Relaxed point defects in W3O8Zn3 (P213)

Each is one defect in a periodic cell, named by the atoms that it adds and removes. Nearby atoms may have rearranged, and its site needn't be the most stable one. Unless it was free, the lattice is the bulk crystal's, which may come from another functional.

W in place of one Zn atom (O64W25Zn23, charge +3, atomic moments summing to 1 μB), loosely relaxed in r2SCAN:
112
Lattice="8.5278 8.5278 0 8.5278 0 -8.5278 0 8.5278 -8.5278" pbc="T T T"
Zn 8.617 8.614 -16.941
Zn 10.438 10.414 -15.151
Zn 15.114 14.73 -14.662
O 11.521 11.536 -14.066
Zn 9.799 7.287 -14.034
O 9.458 9.364 -13.881
W 11.826 13.56 -13.867
O 7.715 7.44 -13.737
W 13.536 11.744 -13.735
W 7.454 9.479 -13.551
O 13.874 13.745 -13.602
Zn 17.005 12.88 -12.879
Zn 12.735 8.455 -12.69
Zn 12.695 16.96 -12.716
O 9.654 7.566 -12.013
W 11.711 11.86 -12.044
W 9.288 9.574 -11.862
O 11.965 13.905 -11.869
W 7.59 7.747 -11.767
O 11.412 9.762 -11.847
O 9.585 11.689 -11.686
O 13.709 11.98 -11.693
O 7.59 5.616 -11.574
Zn 14.017 14.029 -11.553
O 7.268 9.776 -11.51
O 5.523 7.591 -11.409
Zn 10.887 6.601 -10.895
Zn 10.922 15.156 -10.884
Zn 14.683 10.903 -10.456
Zn 6.163 10.94 -10.433
O 11.545 11.861 -9.897
O 9.773 5.459 -9.827
Zn 3.057 9.753 -9.776
Zn 11.664 9.82 -9.816
O 9.8 14.077 -9.779
O 11.831 7.737 -9.654
O 9.347 9.895 -9.652
W 9.501 3.44 -9.591
O 7.503 7.296 -9.555
O 3.405 7.636 -9.585
W 9.469 12.077 -9.552
W 7.762 5.201 -9.518
O 5.613 5.501 -9.472
O 13.647 9.636 -9.466
O 5.064 9.653 -9.496
W 7.769 13.884 -9.461
O 7.446 3.222 -9.329
W 5.382 7.595 -9.294
W 13.835 7.586 -9.284
O 7.423 11.876 -9.308
Zn 4.344 12.735 -8.624
Zn 12.888 12.69 -8.616
W 8.384 8.718 -8.537
W 9.567 5.17 -7.8
O 9.607 7.38 -7.792
O 11.659 9.51 -7.756
W 9.603 13.776 -7.752
O 9.367 3.137 -7.578
O 1.428 7.328 -7.583
W 3.561 7.457 -7.551
W 11.995 7.507 -7.609
O 3.25 9.433 -7.615
O 9.309 11.713 -7.551
O 7.57 5.042 -7.457
O 3.223 5.384 -7.472
O 11.658 5.391 -7.483
W 5.264 9.322 -7.493
W 13.719 9.297 -7.463
O 7.598 13.712 -7.404
O 5.197 2.89 -7.297
Zn 7.289 2.991 -7.278
O 5.61 7.297 -7.265
O 5.224 11.435 -7.313
O 13.982 7.262 -7.249
Zn 7.248 11.744 -7.201
O 7.285 0.902 -7.142
O 7.372 9.466 -7.095
Zn 10.425 10.448 -6.606
Zn 6.674 6.137 -6.155
O 9.73 5.221 -5.66
O 1.254 5.217 -5.631
O 3.014 3.009 -5.524
O 3.382 7.197 -5.522
O 11.806 7.176 -5.519
Zn 9.766 7.261 -5.436
O 5.346 9.614 -5.379
O 5.349 1.06 -5.335
W 3.339 5.024 -5.314
O 9.491 9.326 -5.348
O 7.177 3.018 -5.192
W 5.034 3.211 -5.211
O 7.717 7.433 -5.181
O 7.163 11.571 -5.172
O 5.389 5.207 -5.085
W 7.502 9.485 -4.964
Zn 8.439 4.356 -4.341
W 3.229 3.319 -3.503
O 9.643 7.574 -3.403
O 2.923 1.216 -3.318
O 3.469 5.371 -3.321
W 9.322 9.575 -3.293
O 1.105 3.163 -3.181
O 5.226 3.469 -3.167
W 7.592 7.769 -3.174
Zn 5.52 5.522 -3.023
O 7.602 5.635 -3.011
O 7.298 9.794 -2.966
O 5.503 7.614 -2.88
O 3.058 3.314 -1.355
O 1.008 1.315 -1.197
O 7.445 7.465 -1.048
O 5.633 5.514 -0.916

W in place of one Zn atom (O64W25Zn23, charge -1, atomic moments summing to 2.8 μB), loosely relaxed in r2SCAN:
112
Lattice="8.5278 8.5278 0 8.5278 0 -8.5278 0 8.5278 -8.5278" pbc="T T T"
Zn 8.619 8.611 -16.931
Zn 10.446 10.463 -15.098
Zn 15.203 14.72 -14.74
O 11.569 11.567 -14.022
Zn 9.778 7.281 -13.945
O 9.489 9.308 -13.934
W 11.823 13.615 -13.853
O 7.787 7.359 -13.744
W 13.612 11.708 -13.719
O 13.937 13.768 -13.625
W 7.477 9.409 -13.513
Zn 12.705 8.458 -12.683
W 11.817 11.913 -12.026
W 9.3 9.659 -11.907
O 11.442 9.785 -11.894
O 9.469 7.613 -11.797
O 12.09 14.017 -11.807
W 7.348 7.493 -11.713
O 9.644 11.773 -11.724
O 7.708 5.413 -11.627
O 13.88 12.121 -11.649
W 14.174 14.228 -11.608
O 7.267 9.605 -11.471
O 5.233 7.724 -11.386
Zn 10.847 6.643 -10.912
Zn 10.901 15.205 -10.885
Zn 6.204 10.831 -10.47
Zn 14.701 10.891 -10.426
O 11.595 11.88 -9.898
O 9.782 5.504 -9.798
Zn 11.54 9.772 -9.82
O 9.478 9.918 -9.764
O 9.803 14.072 -9.806
O 11.851 7.717 -9.67
Zn 3.005 9.795 -9.736
W 9.47 3.488 -9.567
O 3.266 7.753 -9.576
W 9.493 12.041 -9.611
W 7.76 5.299 -9.484
O 5.595 5.497 -9.482
O 7.438 7.427 -9.549
O 13.602 9.639 -9.495
O 5.061 9.652 -9.452
W 7.779 13.85 -9.49
O 7.44 11.842 -9.389
O 7.424 3.297 -9.315
W 5.282 7.604 -9.274
W 13.853 7.585 -9.303
Zn 4.362 12.698 -8.606
Zn 12.865 12.679 -8.594
Zn 8.624 8.627 -8.493
W 9.579 5.206 -7.773
W 9.592 13.743 -7.783
O 3.158 9.496 -7.673
O 11.684 9.48 -7.746
O 9.344 3.156 -7.558
O 1.364 7.291 -7.569
O 9.89 7.301 -7.626
W 12.024 7.472 -7.621
O 9.35 11.69 -7.6
O 11.7 5.354 -7.492
W 3.488 7.484 -7.548
W 5.208 9.292 -7.452
W 13.735 9.288 -7.485
O 7.567 5.068 -7.431
O 3.198 5.347 -7.444
O 7.588 13.582 -7.446
O 5.197 2.898 -7.295
O 14.043 7.262 -7.278
O 5.204 11.426 -7.315
Zn 7.279 11.526 -7.335
Zn 7.297 2.998 -7.24
O 5.512 7.262 -7.236
O 7.31 9.448 -7.174
O 7.289 0.916 -7.149
Zn 10.425 10.421 -6.657
Zn 6.622 6.144 -6.163
O 1.252 5.19 -5.652
O 9.722 5.203 -5.656
O 2.989 2.994 -5.521
O 3.315 7.156 -5.452
O 11.835 7.193 -5.533
Zn 9.751 7.278 -5.539
O 5.288 1.079 -5.364
O 9.483 9.34 -5.377
W 3.322 5.017 -5.311
O 5.364 9.56 -5.349
O 7.135 3.018 -5.167
W 5.02 3.188 -5.198
O 7.713 7.408 -5.217
O 7.199 11.533 -5.24
O 5.372 5.197 -5.062
W 7.475 9.453 -5.036
Zn 8.531 12.766 -4.463
Zn 8.439 4.338 -4.368
Zn 12.588 8.514 -4.251
W 3.2 3.316 -3.491
O 9.64 7.573 -3.474
O 2.864 1.248 -3.312
O 3.444 5.371 -3.306
W 9.28 9.575 -3.317
O 1.085 3.162 -3.173
W 7.586 7.757 -3.212
O 5.209 3.431 -3.146
Zn 5.506 5.493 -3.008
O 7.595 5.627 -3.042
O 7.254 9.781 -3.013
O 5.502 7.588 -2.906
O 3.032 3.334 -1.359
O 0.92 1.354 -1.219
O 7.461 7.453 -1.077
O 5.639 5.489 -0.933

W in place of one Zn atom (O64W25Zn23, charge -3, atomic moments summing to 0.9 μB), loosely relaxed in r2SCAN:
112
Lattice="8.5278 8.5278 0 8.5278 0 -8.5278 0 8.5278 -8.5278" pbc="T T T"
Zn 8.631 8.641 -16.936
Zn 10.445 10.485 -15.161
Zn 15.236 14.726 -14.714
O 11.581 11.568 -14.051
Zn 9.808 7.313 -13.931
O 9.562 9.336 -13.938
O 7.813 7.416 -13.798
W 13.585 11.793 -13.755
W 11.935 13.57 -13.833
W 7.546 9.461 -13.523
O 14.031 13.824 -13.534
W 11.708 11.811 -11.973
O 11.558 9.682 -11.861
W 9.433 9.778 -11.91
O 7.766 5.477 -11.799
W 7.409 7.563 -11.762
O 9.514 7.701 -11.809
O 12.096 13.915 -11.776
O 9.551 11.918 -11.667
O 13.799 12.029 -11.678
O 7.38 9.678 -11.477
W 14.254 14.168 -11.483
O 5.28 7.697 -11.431
Zn 10.804 6.634 -10.893
Zn 10.924 15.155 -10.892
Zn 6.215 10.802 -10.47
Zn 14.68 10.863 -10.435
O 11.542 11.826 -9.867
O 9.663 5.549 -9.801
Zn 11.538 9.721 -9.776
Zn 3.01 9.791 -9.763
O 9.785 14.082 -9.78
W 7.549 5.322 -9.669
O 9.504 9.94 -9.747
W 9.429 3.53 -9.561
O 7.452 7.491 -9.597
O 3.266 7.727 -9.596
O 11.848 7.674 -9.631
W 9.467 12.057 -9.576
O 5.057 9.642 -9.479
O 13.592 9.62 -9.47
W 7.764 13.86 -9.461
O 5.425 5.428 -9.389
O 7.424 11.847 -9.371
O 7.371 3.285 -9.333
W 5.299 7.554 -9.339
W 13.852 7.572 -9.279
Zn 4.337 12.674 -8.615
Zn 8.622 8.602 -8.49
Zn 12.784 12.63 -8.543
W 9.615 5.168 -7.763
W 9.576 13.76 -7.759
O 3.127 9.543 -7.749
O 11.695 9.466 -7.708
O 1.344 7.304 -7.564
O 9.908 7.312 -7.603
W 12.034 7.455 -7.584
O 9.341 11.695 -7.563
O 9.286 3.142 -7.549
O 7.563 5.143 -7.521
O 11.732 5.352 -7.458
W 3.478 7.525 -7.545
W 5.169 9.286 -7.461
W 13.751 9.278 -7.461
O 3.159 5.332 -7.423
O 7.572 13.568 -7.425
O 5.181 2.88 -7.279
Zn 7.268 3.069 -7.281
O 5.488 7.268 -7.252
O 14.064 7.252 -7.262
O 5.2 11.416 -7.325
Zn 7.263 11.498 -7.335
O 7.297 0.946 -7.157
O 7.318 9.43 -7.17
Zn 10.414 10.407 -6.642
Zn 6.623 6.151 -6.213
O 1.259 5.203 -5.646
O 9.777 5.177 -5.623
O 2.994 2.988 -5.526
Zn 9.764 7.235 -5.532
O 11.866 7.173 -5.498
O 3.322 7.125 -5.438
O 9.486 9.31 -5.376
O 5.327 1.09 -5.347
W 3.326 5.019 -5.314
O 5.377 9.593 -5.328
O 7.134 3.065 -5.179
W 5.025 3.196 -5.191
O 7.719 7.383 -5.209
O 7.183 11.518 -5.246
O 5.377 5.21 -5.06
W 7.468 9.434 -5.043
Zn 8.541 12.723 -4.517
Zn 8.406 4.399 -4.4
Zn 12.619 8.511 -4.255
Zn 4.236 8.397 -4.2
W 3.196 3.316 -3.492
O 9.642 7.56 -3.457
O 2.871 1.238 -3.331
O 3.43 5.374 -3.299
W 9.281 9.569 -3.321
O 1.088 3.147 -3.224
W 7.586 7.75 -3.206
O 5.215 3.432 -3.136
Zn 5.494 5.488 -2.997
O 7.578 5.635 -3.016
O 7.255 9.769 -3.019
O 5.51 7.573 -2.882
O 3.023 3.355 -1.387
O 0.913 1.364 -1.238
O 7.458 7.461 -1.064
O 5.627 5.485 -0.92

W in place of one O atom (O63W25Zn24, charge +2), loosely relaxed in r2SCAN:
112
Lattice="8.5278 8.5278 0 8.5278 0 -8.5278 0 8.5278 -8.5278" pbc="T T T"
Zn 8.676 8.669 -16.923
Zn 11.496 10.295 -14.982
Zn 15.122 14.692 -14.655
Zn 9.825 7.337 -14.056
O 9.547 9.509 -13.894
W 9.968 11.732 -13.914
W 11.767 13.567 -13.925
O 7.769 7.435 -13.785
W 13.418 11.64 -13.819
O 13.781 13.651 -13.712
W 7.485 9.457 -13.559
Zn 16.971 12.849 -12.905
Zn 12.713 8.418 -12.682
Zn 12.713 16.966 -12.72
O 9.644 7.578 -12.004
W 11.665 11.749 -11.999
O 11.838 13.808 -11.921
W 7.585 7.728 -11.77
W 9.272 9.552 -11.805
O 11.422 9.709 -11.751
O 13.652 11.881 -11.775
O 9.513 11.726 -11.745
O 7.572 5.588 -11.607
Zn 13.99 13.951 -11.631
O 5.499 7.501 -11.503
O 7.245 9.749 -11.537
Zn 10.899 6.668 -10.876
Zn 10.839 15.116 -10.933
Zn 6.18 10.886 -10.41
Zn 14.665 10.921 -10.427
Zn 3.066 9.712 -9.902
O 9.8 5.515 -9.823
O 11.504 11.855 -9.849
O 7.47 7.41 -9.65
O 3.379 7.576 -9.694
Zn 11.517 9.774 -9.693
O 9.417 9.912 -9.743
O 9.763 14.076 -9.74
W 9.527 3.483 -9.559
O 11.853 7.727 -9.603
O 5.155 9.516 -9.558
W 7.779 5.281 -9.525
O 5.628 5.403 -9.544
W 9.442 12.061 -9.532
W 5.357 7.477 -9.361
O 13.596 9.683 -9.438
W 7.74 13.897 -9.383
O 7.462 3.281 -9.343
O 7.384 11.878 -9.299
W 13.861 7.633 -9.249
Zn 4.352 12.727 -8.625
Zn 12.866 12.672 -8.609
Zn 8.596 8.617 -8.449
O 3.187 9.359 -7.983
W 9.573 5.264 -7.812
O 11.686 9.512 -7.68
W 9.578 13.752 -7.716
O 1.403 7.291 -7.581
O 9.882 7.321 -7.599
W 3.54 7.4 -7.642
W 12.035 7.515 -7.56
W 5.262 9.197 -7.565
O 9.317 11.696 -7.555
O 9.427 3.207 -7.459
O 7.583 5.093 -7.468
O 11.733 5.404 -7.464
O 3.192 5.307 -7.436
W 13.743 9.324 -7.44
O 5.161 11.355 -7.361
O 7.577 13.604 -7.356
O 5.217 2.927 -7.27
Zn 7.274 3.024 -7.345
O 5.562 7.185 -7.326
Zn 7.261 11.539 -7.259
O 14.054 7.308 -7.219
O 7.298 9.436 -7.162
O 7.317 0.968 -7.141
Zn 10.431 10.462 -6.611
Zn 6.672 6.17 -6.157
O 9.67 5.234 -5.651
O 1.254 5.197 -5.602
O 3.03 3.017 -5.509
O 3.359 7.164 -5.509
O 11.816 7.207 -5.493
Zn 9.762 7.386 -5.507
O 9.457 9.393 -5.362
O 5.342 9.549 -5.36
O 5.377 1.101 -5.309
W 3.337 5.042 -5.307
O 7.258 3.056 -5.203
W 5.04 3.233 -5.194
O 7.704 7.445 -5.168
O 7.076 11.57 -5.199
O 5.412 5.224 -5.045
W 7.457 9.505 -5.014
Zn 7.943 4.377 -4.03
W 3.234 3.338 -3.488
O 2.911 1.243 -3.362
O 9.612 7.621 -3.435
O 3.444 5.396 -3.305
W 9.287 9.628 -3.312
O 1.106 3.214 -3.161
W 7.571 7.838 -3.171
O 5.256 3.484 -3.142
O 7.266 9.851 -2.996
Zn 5.42 5.588 -2.941
O 7.523 5.753 -2.907
O 5.49 7.655 -2.853
O 3.071 3.321 -1.362
O 0.964 1.38 -1.227
O 7.459 7.505 -1.018
O 5.617 5.537 -0.872

W in place of one O atom (O63W25Zn24, charge -2), loosely relaxed in r2SCAN:
112
Lattice="8.5278 8.5278 0 8.5278 0 -8.5278 0 8.5278 -8.5278" pbc="T T T"
Zn 8.679 8.644 -16.92
Zn 10.937 10.572 -14.903
Zn 15.136 14.686 -14.678
Zn 9.793 7.259 -14.041
O 9.498 9.231 -13.955
W 11.898 13.672 -13.92
O 7.732 7.382 -13.77
W 13.426 11.678 -13.789
O 13.937 13.654 -13.652
W 7.505 9.442 -13.598
W 10.013 12.283 -13.395
Zn 16.926 12.849 -12.919
Zn 12.699 8.442 -12.695
Zn 12.722 16.982 -12.679
O 9.626 7.557 -11.982
W 9.333 9.573 -11.892
W 11.781 11.78 -11.882
W 7.581 7.764 -11.777
O 13.812 11.945 -11.764
O 12.069 13.906 -11.837
O 11.47 9.659 -11.734
O 7.567 5.622 -11.635
O 7.296 9.805 -11.578
Zn 14.056 13.999 -11.602
O 9.695 11.539 -11.485
O 5.493 7.589 -11.436
Zn 10.922 6.683 -10.915
Zn 10.875 15.077 -10.93
Zn 6.181 10.86 -10.441
Zn 14.676 10.912 -10.424
O 9.779 5.502 -9.958
Zn 3.015 9.741 -9.764
O 9.767 14.028 -9.762
O 3.309 7.671 -9.651
Zn 11.507 9.742 -9.706
O 9.434 9.864 -9.701
O 11.549 11.827 -9.716
W 9.482 3.492 -9.646
W 7.77 5.304 -9.557
O 7.436 7.435 -9.64
O 11.874 7.698 -9.628
O 5.632 5.454 -9.487
O 5.084 9.591 -9.5
O 13.599 9.665 -9.476
W 9.446 12.003 -9.509
O 7.437 3.306 -9.351
W 7.738 13.854 -9.395
W 5.319 7.537 -9.314
W 13.877 7.619 -9.267
O 7.381 11.835 -9.291
Zn 4.358 12.664 -8.618
Zn 12.908 12.696 -8.583
Zn 8.585 8.597 -8.468
W 9.635 5.264 -7.932
O 9.419 3.212 -7.654
O 9.919 7.352 -7.695
O 3.168 9.437 -7.725
O 11.703 9.501 -7.69
W 9.574 13.732 -7.729
O 11.805 5.423 -7.585
O 1.394 7.272 -7.603
W 3.516 7.433 -7.595
W 12.051 7.501 -7.586
O 7.641 5.105 -7.506
W 5.224 9.231 -7.496
W 13.759 9.314 -7.471
O 9.304 11.682 -7.514
O 3.186 5.321 -7.438
O 7.574 13.578 -7.367
O 5.212 2.908 -7.301
Zn 7.392 3.023 -7.285
O 5.545 7.202 -7.288
O 5.172 11.352 -7.346
Zn 7.247 11.522 -7.253
O 7.318 0.93 -7.188
O 14.076 7.298 -7.245
O 7.297 9.418 -7.159
Zn 10.412 10.406 -6.634
Zn 6.688 6.113 -6.186
O 9.918 5.444 -5.972
O 1.236 5.188 -5.607
O 2.978 2.994 -5.537
O 3.366 7.139 -5.494
O 11.857 7.313 -5.523
Zn 9.752 7.351 -5.526
O 5.309 1.043 -5.359
O 9.453 9.339 -5.372
O 5.333 9.536 -5.367
O 7.019 2.906 -5.289
W 3.326 5.01 -5.321
W 5.002 3.169 -5.228
O 7.679 7.419 -5.172
O 7.143 11.519 -5.215
O 5.399 5.179 -5.064
W 7.453 9.476 -5.015
Zn 7.818 4.575 -4.233
W 3.199 3.299 -3.514
O 9.607 7.563 -3.436
O 2.891 1.219 -3.331
O 3.434 5.359 -3.319
W 9.284 9.577 -3.319
O 1.076 3.162 -3.249
O 5.214 3.433 -3.162
W 7.556 7.805 -3.163
O 7.273 9.821 -2.992
Zn 5.376 5.543 -2.924
O 5.471 7.646 -2.87
O 7.38 5.776 -2.826
O 3.049 3.304 -1.395
O 0.949 1.356 -1.241
O 7.471 7.495 -1.003
O 5.612 5.502 -0.856

W in place of one O atom (O63W25Zn24, charge -4), loosely relaxed in r2SCAN:
112
Lattice="8.5278 8.5278 0 8.5278 0 -8.5278 0 8.5278 -8.5278" pbc="T T T"
Zn 8.672 8.629 -16.912
Zn 10.372 10.479 -15.215
Zn 15.185 14.688 -14.715
Zn 9.729 7.265 -14.073
O 11.526 11.55 -14.114
O 9.452 9.333 -13.964
W 11.851 13.585 -13.911
W 13.547 11.761 -13.761
O 7.685 7.408 -13.727
O 13.903 13.761 -13.664
W 7.465 9.455 -13.576
Zn 12.65 16.958 -12.739
O 9.672 7.547 -12.07
W 11.723 11.875 -12.09
W 9.301 9.574 -11.907
O 11.441 9.771 -11.936
O 11.942 13.935 -11.903
O 9.606 11.757 -11.785
O 7.586 5.584 -11.723
W 7.6 7.676 -11.675
O 13.731 11.985 -11.724
Zn 14.021 14.043 -11.665
O 5.482 7.573 -11.619
O 7.275 9.774 -11.545
Zn 10.915 6.639 -10.936
Zn 10.935 15.193 -10.847
Zn 6.172 10.83 -10.405
Zn 14.702 11.013 -10.389
O 11.576 11.911 -9.951
O 9.601 10.023 -9.874
O 9.794 5.551 -9.846
Zn 11.634 9.816 -9.842
O 9.786 14.087 -9.781
O 5.537 5.432 -9.658
O 11.861 7.742 -9.68
Zn 3.061 9.713 -9.707
W 7.665 5.593 -9.616
W 9.491 12.068 -9.617
W 9.474 3.558 -9.525
W 5.491 7.54 -9.473
O 3.33 7.672 -9.535
O 13.649 9.662 -9.502
O 7.416 3.498 -9.375
O 5.149 9.595 -9.361
O 7.436 11.846 -9.367
W 7.76 13.864 -9.444
W 13.874 7.596 -9.303
Zn 8.811 8.348 -9.32
Zn 4.35 12.672 -8.631
Zn 12.877 12.738 -8.642
W 9.576 5.274 -7.819
W 7.103 7.441 -7.815
O 11.712 9.494 -7.757
W 9.596 13.715 -7.761
O 3.108 9.449 -7.701
O 1.394 7.257 -7.584
O 10.052 7.322 -7.591
W 12.059 7.478 -7.614
O 9.339 11.65 -7.617
O 9.202 3.228 -7.502
O 7.453 5.349 -7.534
O 11.785 5.356 -7.514
W 3.602 7.447 -7.476
W 13.76 9.295 -7.493
O 3.195 5.276 -7.415
O 7.59 13.559 -7.404
O 5.152 2.903 -7.318
Zn 7.21 3.158 -7.298
O 14.094 7.276 -7.288
W 5.153 9.261 -7.301
O 5.199 11.415 -7.305
Zn 7.294 11.478 -7.326
O 7.3 0.938 -7.183
O 7.227 9.424 -7.011
Zn 10.379 10.339 -6.684
O 5.465 7.409 -6.491
O 9.899 5.28 -5.743
O 1.187 5.151 -5.644
O 2.922 2.923 -5.503
Zn 7.006 5.699 -5.548
O 11.879 7.185 -5.534
Zn 9.763 7.314 -5.52
O 5.279 0.998 -5.377
O 3.223 7.075 -5.409
O 7.012 2.858 -5.267
W 3.253 4.949 -5.29
O 9.464 9.375 -5.301
W 4.951 3.126 -5.198
O 5.303 9.698 -5.203
O 7.16 11.578 -5.222
O 5.239 5.126 -5.052
O 7.744 7.511 -5.124
W 7.457 9.51 -4.923
Zn 8.46 4.339 -4.416
Zn 8.452 12.827 -4.381
Zn 4.177 8.371 -4.224
W 3.17 3.261 -3.468
O 9.636 7.605 -3.392
O 2.892 1.176 -3.266
O 3.435 5.299 -3.287
O 1.064 3.176 -3.171
W 9.292 9.607 -3.242
O 5.187 3.373 -3.148
W 7.588 7.809 -3.121
Zn 5.509 5.454 -3.013
O 7.535 5.756 -2.856
O 5.487 7.596 -2.889
O 7.273 9.841 -2.905
O 3.057 3.284 -1.36
O 0.942 1.402 -1.156
O 7.467 7.493 -0.976
O 5.626 5.486 -0.911

W in place of one O atom (O63W25Zn24, charge +1, atomic moments summing to 0.9 μB), loosely relaxed in r2SCAN:
112
Lattice="8.5278 8.5278 0 8.5278 0 -8.5278 0 8.5278 -8.5278" pbc="T T T"
Zn 8.666 8.665 -16.914
Zn 11.502 10.305 -14.789
Zn 15.14 14.697 -14.673
Zn 9.81 7.343 -14.063
O 9.522 9.546 -13.9
W 9.874 11.826 -13.888
W 11.797 13.561 -13.932
O 7.767 7.444 -13.796
W 13.492 11.633 -13.826
O 13.824 13.641 -13.733
W 7.458 9.467 -13.56
Zn 16.973 12.851 -12.901
Zn 12.732 8.421 -12.677
Zn 12.7 16.967 -12.704
O 9.632 7.584 -12.019
W 11.666 11.754 -12.034
O 11.901 13.819 -11.917
W 7.571 7.735 -11.777
W 9.264 9.564 -11.817
O 11.418 9.694 -11.778
O 13.676 11.866 -11.784
O 9.554 11.673 -11.679
O 7.56 5.591 -11.61
Zn 13.995 13.949 -11.629
O 5.486 7.514 -11.48
O 7.232 9.752 -11.533
Zn 10.889 6.68 -10.888
Zn 10.877 15.104 -10.922
Zn 6.161 10.889 -10.417
Zn 14.678 10.921 -10.432
O 9.785 5.51 -9.854
O 11.523 11.852 -9.865
Zn 3.048 9.738 -9.829
O 9.772 14.068 -9.757
O 7.459 7.415 -9.654
O 3.355 7.622 -9.668
Zn 11.527 9.775 -9.716
O 9.428 9.897 -9.745
W 9.505 3.485 -9.551
O 11.861 7.724 -9.622
W 7.767 5.289 -9.522
O 5.619 5.421 -9.531
O 5.13 9.543 -9.531
O 13.601 9.675 -9.459
W 9.456 12.05 -9.549
W 7.75 13.88 -9.401
O 7.441 3.29 -9.315
W 5.342 7.501 -9.342
W 13.869 7.625 -9.264
O 7.402 11.863 -9.327
Zn 4.366 12.705 -8.614
Zn 12.856 12.683 -8.616
Zn 8.601 8.611 -8.468
O 3.183 9.407 -7.876
W 9.589 5.281 -7.836
O 11.689 9.505 -7.695
W 9.58 13.748 -7.732
O 1.395 7.297 -7.581
O 9.902 7.337 -7.634
W 3.534 7.426 -7.62
W 12.044 7.506 -7.577
O 9.335 11.691 -7.567
O 7.593 5.123 -7.458
O 11.757 5.401 -7.503
W 5.268 9.214 -7.54
W 13.742 9.321 -7.457
O 9.407 3.241 -7.442
O 3.186 5.324 -7.435
O 5.243 11.361 -7.373
O 7.58 13.593 -7.374
O 5.173 2.923 -7.279
Zn 7.251 3.05 -7.308
O 5.554 7.197 -7.31
Zn 7.301 11.524 -7.276
O 14.065 7.305 -7.238
O 7.325 9.419 -7.161
O 7.306 0.973 -7.146
Zn 10.427 10.442 -6.622
Zn 6.649 6.165 -6.141
O 9.778 5.333 -5.748
O 1.231 5.214 -5.61
O 2.962 3.025 -5.496
O 3.349 7.176 -5.496
O 11.85 7.212 -5.512
Zn 9.788 7.381 -5.508
O 5.33 1.075 -5.326
W 3.305 5.042 -5.299
O 9.489 9.372 -5.348
O 5.403 9.527 -5.345
O 7.066 3.007 -5.203
W 4.98 3.212 -5.195
O 7.719 7.422 -5.166
O 7.164 11.542 -5.207
O 5.381 5.206 -5.052
W 7.488 9.483 -5.01
Zn 7.948 4.396 -4.143
W 3.195 3.338 -3.478
O 9.634 7.59 -3.431
O 2.907 1.239 -3.322
O 3.432 5.395 -3.3
W 9.299 9.601 -3.293
W 7.587 7.809 -3.168
O 1.081 3.197 -3.146
O 5.211 3.464 -3.143
O 7.278 9.826 -2.989
Zn 5.416 5.558 -2.944
O 7.507 5.713 -2.927
O 5.502 7.636 -2.866
O 3.054 3.325 -1.349
O 0.952 1.379 -1.203
O 7.465 7.489 -1.023
O 5.626 5.522 -0.88

W in place of one O atom (O63W25Zn24, charge -1, atomic moments summing to 0.9 μB), loosely relaxed in r2SCAN:
112
Lattice="8.5278 8.5278 0 8.5278 0 -8.5278 0 8.5278 -8.5278" pbc="T T T"
Zn 8.686 8.634 -16.903
Zn 11.12 10.336 -14.78
Zn 15.116 14.673 -14.686
Zn 9.783 7.22 -14.027
O 9.536 9.182 -14.028
W 11.827 13.636 -13.885
O 7.702 7.39 -13.783
W 13.422 11.641 -13.83
O 13.86 13.631 -13.701
W 7.531 9.449 -13.622
W 9.9 12.101 -13.608
Zn 16.942 12.832 -12.898
Zn 12.722 8.41 -12.701
Zn 12.712 16.98 -12.686
O 9.628 7.616 -11.957
W 9.363 9.647 -11.959
W 11.73 11.785 -11.955
W 7.571 7.755 -11.785
O 11.5 9.706 -11.771
O 13.738 11.883 -11.789
O 12.021 13.873 -11.841
O 7.566 5.609 -11.626
O 7.328 9.814 -11.608
O 9.673 11.684 -11.584
Zn 14.045 13.969 -11.622
O 5.491 7.556 -11.459
Zn 10.901 6.685 -10.901
Zn 10.876 15.105 -10.917
Zn 6.202 10.854 -10.461
Zn 14.684 10.933 -10.413
O 9.794 5.497 -9.903
Zn 3.036 9.74 -9.779
O 9.447 9.902 -9.771
O 11.55 11.845 -9.789
O 9.765 14.05 -9.765
O 3.339 7.653 -9.659
Zn 11.516 9.762 -9.719
W 9.497 3.489 -9.555
O 7.463 7.433 -9.646
O 11.867 7.721 -9.633
W 7.78 5.305 -9.537
O 5.636 5.432 -9.519
O 5.119 9.57 -9.518
O 13.604 9.673 -9.472
W 9.451 12.031 -9.54
W 7.737 13.863 -9.401
O 7.443 3.304 -9.303
W 5.344 7.52 -9.328
W 13.87 7.623 -9.266
O 7.392 11.843 -9.315
Zn 4.351 12.684 -8.605
Zn 12.891 12.691 -8.596
Zn 8.607 8.634 -8.499
W 9.623 5.299 -7.878
O 3.195 9.404 -7.785
O 9.915 7.375 -7.685
O 11.697 9.51 -7.698
W 9.575 13.731 -7.737
O 1.408 7.257 -7.604
W 3.534 7.412 -7.608
W 12.05 7.509 -7.586
O 9.417 3.281 -7.455
O 7.624 5.151 -7.493
O 11.795 5.419 -7.519
W 5.251 9.216 -7.515
W 13.752 9.317 -7.468
O 9.311 11.676 -7.547
O 3.186 5.305 -7.435
O 5.194 11.354 -7.361
O 7.574 13.578 -7.374
O 5.183 2.91 -7.295
Zn 7.327 3.056 -7.275
O 5.562 7.191 -7.298
Zn 7.263 11.519 -7.265
O 7.313 0.945 -7.201
O 14.07 7.299 -7.247
O 7.317 9.42 -7.159
Zn 10.412 10.42 -6.636
Zn 6.673 6.132 -6.146
O 9.881 5.471 -5.882
O 1.223 5.18 -5.605
O 2.954 2.994 -5.505
O 3.367 7.135 -5.498
O 11.856 7.281 -5.516
Zn 9.763 7.405 -5.523
O 5.314 1.031 -5.352
O 5.355 9.53 -5.361
O 6.988 2.894 -5.288
W 3.315 5.007 -5.307
O 9.465 9.373 -5.345
W 4.979 3.161 -5.211
O 7.686 7.436 -5.158
O 7.14 11.531 -5.214
O 5.386 5.17 -5.056
W 7.465 9.491 -5.002
Zn 7.839 4.572 -4.248
W 3.188 3.311 -3.486
O 9.614 7.579 -3.428
O 2.892 1.224 -3.31
O 3.427 5.37 -3.306
W 9.285 9.595 -3.289
O 1.069 3.181 -3.162
O 5.203 3.432 -3.151
W 7.563 7.816 -3.154
O 7.27 9.835 -2.977
Zn 5.385 5.538 -2.928
O 7.408 5.764 -2.855
O 5.479 7.641 -2.869
O 3.05 3.31 -1.357
O 0.956 1.367 -1.196
O 7.466 7.491 -1.003
O 5.611 5.508 -0.862
